Relaxed structures from a DFT study of interstitial Mg at the threading mixed (a+c) dislocation in GaN (P63mc)

They can include metastable forms and reference structures, such as a clean host or a free molecule. Learned potentials proposed many of the starting structures, and made any amorphous part.

The defect in the dipole's cell (Ga336MgN336), relaxed in r2SCAN:
673
Lattice="19.2073 -19.3712 2.4399 18.9034 19.3712 -3.2153 0 0 10.3674" pbc="T T T"
N 21.721 9.214 -1.763
N 16.97 12.009 -1.814
N 23.357 11.991 -1.773
N 20.194 11.982 -1.723
N 15.59 14.884 -1.68
Ga 13.666 10.208 -1.558
N 18.812 14.764 -1.595
N 21.972 14.759 -1.601
Ga 28.038 7.453 -1.505
Ga 26.455 10.164 -1.364
N 20.679 17.541 -1.382
N 17.523 17.585 -1.351
Ga 16.899 10.128 -1.252
Ga 15.358 12.984 -1.252
Ga 24.915 7.421 -1.199
Ga 23.31 10.156 -1.166
Ga 24.954 12.916 -1.168
Ga 26.618 4.71 -1.133
Ga 18.548 7.356 -1.135
Ga 21.759 7.388 -1.081
Ga 20.126 10.131 -1.127
Ga 18.605 12.898 -1.075
Ga 21.8 12.905 -1.058
Ga 20.328 4.618 -0.921
Ga 23.503 4.65 -0.948
Ga 17.275 15.706 -0.905
Ga 20.428 15.676 -0.886
Ga 28.609 2.059 -0.79
Ga 22.281 1.872 -0.656
Ga 25.437 1.923 -0.719
Ga 35.346 0.967 -0.571
Ga 32.171 1.216 -0.583
Ga 19.124 1.833 -0.641
Ga 19.145 18.461 -0.646
Ga 27.273 -0.783 -0.423
N 32.607 4.815 -0.369
N 7.086 4.644 -0.279
Ga 12.85 0.549 -0.132
Ga 34.174 3.767 -0.089
N 10.361 4.585 -0.114
N 8.86 7.397 -0.076
Ga 9.892 0.85 0.035
Ga 3.588 0.924 0.08
Ga 6.749 0.919 0.053
N 10.52 10.21 0.07
N 12.124 7.333 0.213
Ga 16.767 -3.794 0.302
Ga 5.454 3.7 0.273
Ga 8.664 3.673 0.333
N 29.538 4.828 0.261
N 13.729 4.416 0.406
Ga 7.211 6.474 0.446
N 27.975 7.481 0.435
N 13.746 10.174 0.416
Ga 11.933 3.587 0.557
Ga 10.431 6.425 0.632
N 15.336 7.288 0.593
N 26.41 10.187 0.58
Ga 31.174 -6.231 0.666
N 12.2 -4.772 0.725
Ga 31.2 4.192 0.671
N 24.895 7.417 0.747
N 16.937 10.119 0.714
N 15.437 12.987 0.724
Ga 15.388 -6.585 0.826
N 26.593 4.692 0.81
N 18.571 7.331 0.828
Ga 12.086 9.22 0.85
N 20.132 10.13 0.83
N 23.29 10.164 0.784
N 24.911 12.949 0.781
N 10.645 -7.438 0.887
N 17.123 4.511 0.92
Ga 29.599 6.632 0.888
N 21.764 7.374 0.873
N 18.618 12.915 0.886
N 21.78 12.928 0.896
N 20.357 4.584 1.039
N 23.517 4.627 1.004
Ga 13.677 6.301 1.017
Ga 13.842 -9.269 1.072
N 33.59 -1.594 1.132
Ga 28.019 9.283 1.067
Ga 13.74 12.034 1.075
N 17.331 15.742 1.054
N 20.421 15.715 1.068
N 7.561 -7.388 1.246
Ga 13.839 -4.055 1.182
N 25.489 1.896 1.239
N 28.717 2.014 1.173
Ga 15.289 9.174 1.198
Ga 12.276 -6.581 1.335
N 9.237 -4.666 1.274
Mg 30.93 -3.165 1.316
N 30.488 -1.104 1.302
N 16.001 1.649 1.339
N 19.155 1.788 1.318
N 22.319 1.84 1.301
Ga 26.502 6.535 1.315
Ga 24.887 9.248 1.35
N 19.113 18.508 1.306
N 35.386 1.06 1.385
N 32.2 1.329 1.373
Ga 28.189 3.843 1.396
Ga 16.954 6.405 1.404
Ga 18.524 9.195 1.421
Ga 16.975 11.966 1.394
Ga 10.693 -9.238 1.503
N 6.187 -4.608 1.513
N 27.3 -0.773 1.525
Ga 20.191 6.451 1.549
Ga 23.371 6.481 1.519
Ga 21.729 9.221 1.469
Ga 20.192 11.966 1.504
Ga 23.363 11.987 1.461
N 11.207 -1.982 1.563
N 21.045 -0.957 1.629
N 24.193 -0.911 1.577
Ga 15.589 3.524 1.572
Ga 18.842 14.737 1.641
Ga 21.973 14.743 1.634
Ga 15.752 14.769 1.622
Ga 33.456 -3.435 1.706
N 8.077 -1.846 1.694
N 14.753 -1.36 1.693
N 17.879 -1.049 1.703
Ga 18.8 3.659 1.733
Ga 25.125 3.743 1.67
Ga 9.171 -6.502 1.787
N 28.997 -3.443 1.782
N 4.928 -1.828 1.785
Ga 35.232 -0.813 1.842
N 12.83 0.578 1.798
Ga 21.988 3.701 1.755
N 34.133 3.85 1.847
Ga 20.665 17.519 1.85
Ga 10.838 -3.818 1.853
N 22.944 -3.706 1.89
N 26.072 -3.666 1.887
Ga 17.517 17.546 1.874
N 19.826 -3.745 1.989
Ga 32.131 -0.546 1.959
N 3.616 0.949 2.034
N 6.774 0.946 2.007
N 9.906 0.89 1.986
Ga 23.957 0.959 2.01
Ga 27.156 1.079 1.962
N 23.074 -14.727 2.133
N 24.776 -6.469 2.112
Ga 7.787 -3.704 2.147
Ga 17.656 0.839 2.087
Ga 20.79 0.917 2.053
N 19.905 -14.724 2.212
N 24.822 -11.976 2.241
N 23.251 -9.236 2.235
N 21.593 -6.492 2.155
N 28.022 -6.416 2.235
N 16.746 -3.878 2.237
Ga 14.651 0.586 2.239
Ga 30.487 1.889 2.153
Ga 33.865 1.996 2.174
N 5.477 3.724 2.23
N 21.625 -11.987 2.268
N 20.079 -9.254 2.346
N 26.47 -9.214 2.282
Ga 4.669 -3.688 2.281
Ga 22.674 -1.835 2.337
Ga 25.826 -1.783 2.292
Ga 28.894 -1.632 2.254
N 8.694 3.707 2.296
N 16.783 -14.667 2.411
N 18.47 -11.975 2.438
N 18.455 -6.538 2.354
Ga 19.526 -1.878 2.413
Ga 12.877 -1.389 2.4
Ga 9.719 -0.994 2.39
N 7.231 6.49 2.406
Ga 16.376 -2.031 2.519
Ga 3.388 -0.917 2.525
Ga 6.547 -0.923 2.469
N 11.967 3.608 2.515
N 31.044 3.791 2.492
Ga 19.628 -18.449 2.573
N 16.932 -9.256 2.614
Ga 24.564 -4.593 2.599
N 10.467 6.439 2.598
Ga 21.485 -15.683 2.746
N 31.399 -6.318 2.684
Ga 21.433 -4.627 2.652
Ga 27.776 -4.516 2.659
Ga 11.569 1.713 2.713
Ga 8.398 1.828 2.732
Ga 5.232 1.857 2.729
N 15.345 -11.927 2.757
Ga 23.209 -7.381 2.804
Ga 26.415 -7.339 2.834
N 15.331 -6.559 2.764
Ga 18.358 -4.684 2.837
Ga 2.07 1.854 2.766
N 29.544 6.544 2.826
N 12.126 9.206 2.824
Ga 18.346 -15.678 2.868
Ga 20.062 -12.921 2.95
Ga 23.221 -12.909 2.852
Ga 21.685 -10.159 2.925
Ga 24.861 -10.131 2.887
Ga 20.068 -7.416 2.929
Ga 7.107 4.62 2.943
Ga 32.688 4.672 2.895
Ga 28.081 -10.105 3.008
N 13.786 -9.238 3.012
N 13.72 -3.773 3
N 13.739 6.306 2.995
N 27.973 9.244 3.007
Ga 18.544 -10.167 3.114
Ga 29.703 -7.25 3.088
Ga 10.366 4.544 3.099
Ga 8.849 7.385 3.139
N 13.762 12.061 3.05
Ga 16.94 -12.891 3.19
N 12.209 -11.891 3.208
Ga 16.959 -7.44 3.225
N 15.321 9.175 3.172
N 12.214 -6.525 3.274
Ga 15.306 -4.72 3.32
N 28.103 3.734 3.343
N 26.452 6.482 3.259
N 24.861 9.228 3.296
Ga 10.484 10.193 3.277
Ga 15.416 -10.135 3.449
N 10.638 -9.205 3.444
Ga 31.864 -4.47 3.44
N 16.982 6.385 3.371
Ga 12.082 7.312 3.422
N 18.542 9.192 3.382
N 21.724 9.211 3.421
N 16.994 11.985 3.364
N 23.36 11.99 3.411
N 15.537 3.528 3.514
Ga 29.67 4.771 3.537
N 20.185 6.427 3.506
N 23.342 6.447 3.469
N 20.201 11.979 3.461
Ga 13.849 -12.772 3.606
N 33.582 -3.438 3.629
N 25.069 3.682 3.618
Ga 13.761 4.43 3.64
Ga 13.688 10.17 3.637
N 15.631 14.805 3.565
N 18.81 14.762 3.602
N 21.972 14.758 3.587
Ga 13.837 -7.442 3.669
N 9.112 -6.461 3.73
N 18.763 3.626 3.691
N 21.944 3.658 3.709
Ga 28.037 7.455 3.682
N 10.742 -3.733 3.787
N 35.22 -0.757 3.792
Ga 15.3 7.298 3.806
Ga 26.455 10.164 3.821
N 20.675 17.538 3.806
N 17.507 17.57 3.835
Ga 12.268 -10.099 3.873
N 32.155 -0.584 3.887
N 27.086 0.981 3.918
Ga 16.912 10.111 3.935
Ga 12.353 -4.725 3.972
N 17.611 0.795 4.037
N 20.74 0.866 4.006
N 23.898 0.901 3.966
N 30.324 1.356 3.983
Ga 24.916 7.421 3.986
Ga 23.311 10.155 4.019
Ga 15.382 12.916 3.955
Ga 24.955 12.916 4.017
Ga 10.713 -7.414 4.132
N 7.724 -3.653 4.092
N 33.861 2.084 4.125
Ga 17.081 4.562 4.134
Ga 26.617 4.709 4.056
Ga 18.553 7.35 4.05
Ga 21.762 7.386 4.104
Ga 20.131 10.128 4.058
Ga 18.61 12.891 4.11
Ga 21.802 12.904 4.127
N 4.628 -3.645 4.231
N 25.811 -1.84 4.25
N 28.979 -1.754 4.214
N 14.615 0.556 4.171
Ga 23.507 4.646 4.238
N 22.638 -1.887 4.292
N 12.825 -1.317 4.335
N 9.661 -0.942 4.349
Ga 20.332 4.614 4.264
Ga 17.257 15.695 4.311
Ga 20.423 15.673 4.304
N 19.481 -1.935 4.367
Ga 33.61 -1.668 4.376
N 6.491 -0.875 4.423
Ga 28.592 2.06 4.399
N 19.655 -18.412 4.528
Ga 7.588 -7.385 4.488
Ga 9.27 -4.689 4.519
N 16.376 -2.112 4.469
N 3.343 -0.872 4.478
Ga 19.131 1.829 4.543
Ga 22.291 1.867 4.527
Ga 25.45 1.91 4.467
Ga 19.131 18.455 4.535
N 21.401 -4.668 4.602
N 24.586 -4.628 4.556
N 27.878 -4.56 4.643
Ga 35.394 1.002 4.626
Ga 15.981 1.725 4.562
N 21.501 -15.657 4.698
Ga 30.349 -0.56 4.651
Ga 32.248 1.224 4.65
N 11.507 1.796 4.671
N 2.027 1.895 4.719
N 5.19 1.897 4.683
N 8.36 1.875 4.688
N 18.349 -15.633 4.816
N 23.227 -12.892 4.806
N 24.864 -10.128 4.844
N 23.189 -7.395 4.759
N 26.416 -7.355 4.797
N 18.286 -4.745 4.781
Ga 6.188 -4.622 4.752
Ga 11.157 -2.067 4.798
Ga 24.197 -0.89 4.807
Ga 27.346 -0.821 4.776
N 32.557 4.76 4.823
N 20.05 -12.902 4.898
N 21.667 -10.156 4.875
N 20.021 -7.437 4.876
Ga 8.049 -1.878 4.922
Ga 14.729 -1.277 4.932
Ga 17.866 -0.988 4.926
Ga 21.035 -0.922 4.856
N 7.087 4.643 4.904
N 28.101 -10.114 4.974
Ga 4.907 -1.849 5.016
N 16.9 -12.872 5.132
N 18.503 -10.17 5.059
N 29.715 -7.3 5.056
Ga 22.967 -3.678 5.119
Ga 26.167 -3.636 5.095
Ga 12.853 0.548 5.051
Ga 34.175 3.778 5.103
N 10.363 4.583 5.07
N 8.858 7.391 5.105
N 16.885 -7.478 5.168
Ga 19.831 -3.708 5.224
Ga 6.753 0.92 5.237
Ga 9.895 0.85 5.219
N 10.512 10.191 5.247
Ga 18.125 -17.491 5.292
Ga 24.775 -6.438 5.338
N 15.188 -4.814 5.256
N 31.351 -4.42 5.284
Ga 29.494 -3.616 5.281
Ga 3.598 0.926 5.264
Ga 19.962 -14.751 5.447
Ga 23.113 -14.749 5.363
N 15.348 -10.171 5.391
Ga 21.6 -6.465 5.386
Ga 28.007 -6.404 5.442
N 12.123 7.33 5.396
N 13.753 -12.863 5.546
Ga 21.657 -11.991 5.501
Ga 24.834 -11.978 5.467
Ga 23.262 -9.219 5.465
Ga 26.46 -9.198 5.504
Ga 16.775 -3.795 5.485
Ga 5.456 3.701 5.457
Ga 8.665 3.673 5.517
N 29.558 4.789 5.467
Ga 20.107 -9.242 5.583
N 13.76 -7.483 5.608
Ga 18.479 -6.512 5.595
N 13.732 4.415 5.591
Ga 7.21 6.471 5.63
N 27.982 7.467 5.62
N 13.726 10.188 5.61
Ga 16.858 -14.714 5.65
Ga 18.52 -11.991 5.677
Ga 11.935 3.586 5.741
N 12.202 -10.14 5.812
Ga 10.431 6.423 5.816
N 15.332 7.295 5.779
N 26.411 10.183 5.765
Ga 16.976 -9.271 5.857
Ga 31.288 -6.325 5.862
N 12.202 -4.772 5.908
Ga 31.185 4.055 5.931
N 24.896 7.415 5.932
N 16.929 10.126 5.9
N 15.39 12.962 5.917
Ga 15.397 -11.979 6.004
Ga 15.39 -6.586 6.01
N 26.599 4.682 5.998
N 18.57 7.335 6.013
Ga 12.079 9.216 6.038
N 20.127 10.135 6.014
N 23.288 10.166 5.969
N 24.907 12.948 5.965
N 10.646 -7.439 6.071
N 17.123 4.514 6.105
Ga 29.606 6.604 6.076
N 21.764 7.375 6.057
N 18.593 12.917 6.068
N 21.769 12.929 6.08
N 20.358 4.585 6.223
N 23.519 4.624 6.188
Ga 13.676 6.303 6.201
Ga 28.021 9.273 6.25
Ga 13.842 -9.269 6.257
N 33.556 -1.64 6.313
N 28.649 1.99 6.341
Ga 13.683 12.073 6.268
N 17.17 15.729 6.257
N 20.362 15.71 6.256
N 7.562 -7.389 6.43
Ga 13.842 -4.056 6.365
N 25.482 1.877 6.424
Ga 15.277 9.188 6.383
Ga 12.273 -11.93 6.453
Ga 12.277 -6.582 6.519
N 9.238 -4.667 6.458
N 16.001 1.651 6.523
N 19.155 1.788 6.501
N 22.318 1.838 6.484
Ga 26.503 6.527 6.499
Ga 24.886 9.247 6.533
N 19.076 18.497 6.487
Ga 33.288 -3.529 6.559
N 30.32 -0.576 6.585
N 35.38 1.037 6.585
N 32.243 1.316 6.572
Ga 28.19 3.818 6.597
Ga 16.951 6.409 6.588
Ga 18.517 9.201 6.605
Ga 16.948 11.981 6.588
Ga 23.356 11.99 6.645
Ga 10.694 -9.238 6.688
N 6.188 -4.609 6.699
N 11.208 -1.982 6.747
N 27.333 -0.846 6.716
Ga 20.19 6.453 6.733
Ga 23.371 6.479 6.703
Ga 21.725 9.224 6.652
Ga 20.177 11.975 6.688
Ga 15.458 14.803 6.698
N 21.051 -0.958 6.812
N 24.206 -0.92 6.761
Ga 15.586 3.526 6.753
Ga 18.747 14.741 6.817
Ga 21.938 14.746 6.815
N 8.077 -1.847 6.879
N 14.755 -1.359 6.877
N 17.882 -1.048 6.887
Ga 18.799 3.66 6.916
Ga 21.988 3.7 6.938
Ga 25.128 3.733 6.853
Ga 9.172 -6.502 6.972
Ga 10.839 -3.818 7.037
N 26.153 -3.672 7.047
N 4.927 -1.829 6.971
Ga 35.203 -0.845 7.035
N 12.831 0.578 6.981
N 34.144 3.856 7.035
Ga 20.639 17.517 7.031
N 22.976 -3.708 7.071
Ga 32.133 -0.62 7.123
Ga 27.132 1.029 7.141
Ga 17.47 17.536 7.059
N 18.087 -17.437 7.245
N 19.838 -3.745 7.172
N 29.419 -3.593 7.235
N 3.615 0.947 7.219
N 6.774 0.945 7.191
N 9.907 0.889 7.17
Ga 20.788 0.916 7.236
Ga 23.949 0.951 7.194
Ga 30.339 1.388 7.207
N 23.078 -14.725 7.317
N 21.598 -6.491 7.338
N 24.787 -6.469 7.296
Ga 7.788 -3.704 7.332
Ga 17.656 0.839 7.27
N 19.911 -14.716 7.395
N 24.822 -11.977 7.424
N 23.253 -9.233 7.418
N 28.026 -6.448 7.401
N 16.751 -3.878 7.421
Ga 28.992 -1.689 7.41
Ga 14.652 0.587 7.423
Ga 33.855 2.004 7.372
N 5.477 3.721 7.414
N 21.626 -11.983 7.451
N 20.079 -9.252 7.529
N 26.468 -9.217 7.464
N 18.456 -6.54 7.537
Ga 4.668 -3.688 7.468
Ga 22.679 -1.838 7.518
Ga 25.836 -1.797 7.481
N 8.695 3.706 7.479
N 16.783 -14.662 7.594
N 18.468 -11.973 7.621
Ga 19.529 -1.88 7.595
Ga 12.878 -1.389 7.584
Ga 9.718 -0.995 7.574
N 7.227 6.484 7.589
Ga 16.377 -2.031 7.702
Ga 3.384 -0.918 7.709
Ga 6.545 -0.924 7.653
N 11.968 3.608 7.699
Ga 19.647 -18.441 7.758
N 16.927 -9.261 7.798
N 31.33 -6.339 7.816
Ga 21.449 -4.626 7.832
Ga 24.599 -4.593 7.773
Ga 27.794 -4.549 7.787
N 31.075 3.769 7.75
N 10.467 6.439 7.782
Ga 21.489 -15.679 7.929
N 15.328 -11.945 7.944
N 15.33 -6.56 7.948
Ga 11.569 1.712 7.897
Ga 8.398 1.827 7.916
Ga 5.231 1.855 7.913
Ga 23.221 -12.908 8.036
Ga 23.212 -7.378 7.988
Ga 26.413 -7.345 8.025
Ga 18.364 -4.685 8.019
Ga 2.067 1.85 7.951
N 29.544 6.546 8.01
N 12.114 9.212 8.011
Ga 18.354 -15.664 8.054
Ga 20.063 -12.916 8.134
Ga 21.685 -10.156 8.108
Ga 24.86 -10.133 8.07
Ga 20.07 -7.414 8.113
Ga 7.106 4.616 8.127
Ga 32.682 4.696 8.066
Ga 28.074 -10.116 8.192
N 13.782 -9.243 8.196
N 13.721 -3.774 8.182
N 13.736 6.311 8.179
N 27.972 9.244 8.19
N 13.688 12.132 8.238
Ga 18.543 -10.166 8.298
Ga 29.661 -7.285 8.27
Ga 10.366 4.544 8.282
Ga 8.845 7.378 8.324
Ga 16.937 -12.888 8.375
N 12.201 -11.9 8.39
Ga 16.957 -7.443 8.409
Ga 31.199 -4.452 8.393
N 26.451 6.483 8.443
N 15.304 9.198 8.354
N 12.213 -6.526 8.458
Ga 15.308 -4.721 8.503
N 33.091 -3.578 8.501
N 28.102 3.728 8.535
N 24.86 9.229 8.479
Ga 10.464 10.189 8.464
Ga 15.407 -10.147 8.632
N 10.638 -9.209 8.629
N 16.976 6.393 8.554
Ga 12.081 7.317 8.606
N 18.531 9.202 8.566
N 15.534 3.531 8.695
Ga 29.686 4.752 8.687
N 20.181 6.432 8.69
N 23.34 6.45 8.652
Ga 13.825 -12.811 8.786
N 25.064 3.687 8.798
Ga 13.759 4.433 8.823
Ga 13.836 -7.446 8.853
N 9.111 -6.462 8.914
N 18.759 3.63 8.874
N 21.939 3.661 8.892
N 10.739 -3.734 8.971
N 35.133 -0.828 8.978
N 32.109 -0.622 9.048
Ga 15.293 7.312 8.986
Ga 12.265 -10.109 9.058
N 27.067 1 9.102
N 30.276 1.267 9.149
Ga 12.352 -4.725 9.155
N 17.606 0.798 9.22
N 20.732 0.869 9.189
N 23.885 0.908 9.15
Ga 10.712 -7.416 9.316
N 7.716 -3.654 9.277
N 28.845 -1.732 9.339
N 33.823 2.067 9.322
Ga 17.076 4.567 9.316
N 4.606 -3.647 9.417
N 25.752 -1.842 9.437
N 14.612 0.558 9.356
N 19.467 -1.935 9.549
N 22.608 -1.887 9.471
Ga 33.488 -1.775 9.526
N 12.822 -1.316 9.518
N 9.657 -0.942 9.533
N 6.483 -0.876 9.607
N 19.654 -18.417 9.713
Ga 7.586 -7.387 9.671
Ga 9.266 -4.689 9.703
N 27.553 -4.66 9.713
N 24.484 -4.645 9.724
N 16.37 -2.111 9.652
N 3.326 -0.876 9.662
Ga 15.977 1.728 9.745
N 21.363 -4.675 9.78
Ga 30.313 -0.644 9.839
N 21.5 -15.661 9.882
N 23.17 -7.407 9.941
Ga 6.175 -4.622 9.935
N 11.504 1.797 9.854
N 2.013 1.889 9.903
N 5.184 1.895 9.867
N 8.356 1.875 9.871
N 18.349 -15.641 10.003
N 23.224 -12.898 9.989
N 24.852 -10.141 10.027
N 26.379 -7.386 9.986
N 18.271 -4.747 9.962
Ga 11.154 -2.067 9.981
Ga 21.017 -0.918 10.04
Ga 24.158 -0.882 9.991
N 20.049 -12.906 10.082
N 21.661 -10.162 10.058
N 20.012 -7.441 10.059
Ga 8.043 -1.878 10.106
Ga 14.724 -1.276 10.115
Ga 17.858 -0.986 10.11
N 18.502 -10.17 10.242
N 28.088 -10.129 10.157
N 29.652 -7.329 10.242
N 30.696 -4.497 10.177
Ga 28.967 -3.548 10.231
Ga 4.895 -1.849 10.199
N 16.905 -12.869 10.316
Ga 22.911 -3.677 10.304
Ga 26.013 -3.646 10.3
N 16.882 -7.476 10.351
N 15.181 -4.815 10.44
Ga 19.81 -3.707 10.407
Ga 18.119 -17.501 10.478
Ga 23.112 -14.753 10.547
Ga 24.75 -6.446 10.52
Ga 19.961 -14.755 10.631
N 15.351 -10.162 10.572
Ga 23.255 -9.226 10.648
Ga 21.589 -6.467 10.57
Ga 27.952 -6.41 10.632
N 13.764 -12.839 10.723
Ga 21.655 -11.995 10.685
Ga 24.83 -11.986 10.651
Ga 26.447 -9.214 10.688
Ga 16.863 -14.712 10.836
Ga 20.105 -9.244 10.766
N 13.758 -7.482 10.792
Ga 18.475 -6.51 10.778
Ga 18.523 -11.991 10.861
N 12.202 -10.138 10.997
Ga 16.978 -9.267 11.039
Ga 15.403 -11.97 11.182
Ga 12.273 -11.931 11.632
N 18.056 -17.46 12.429
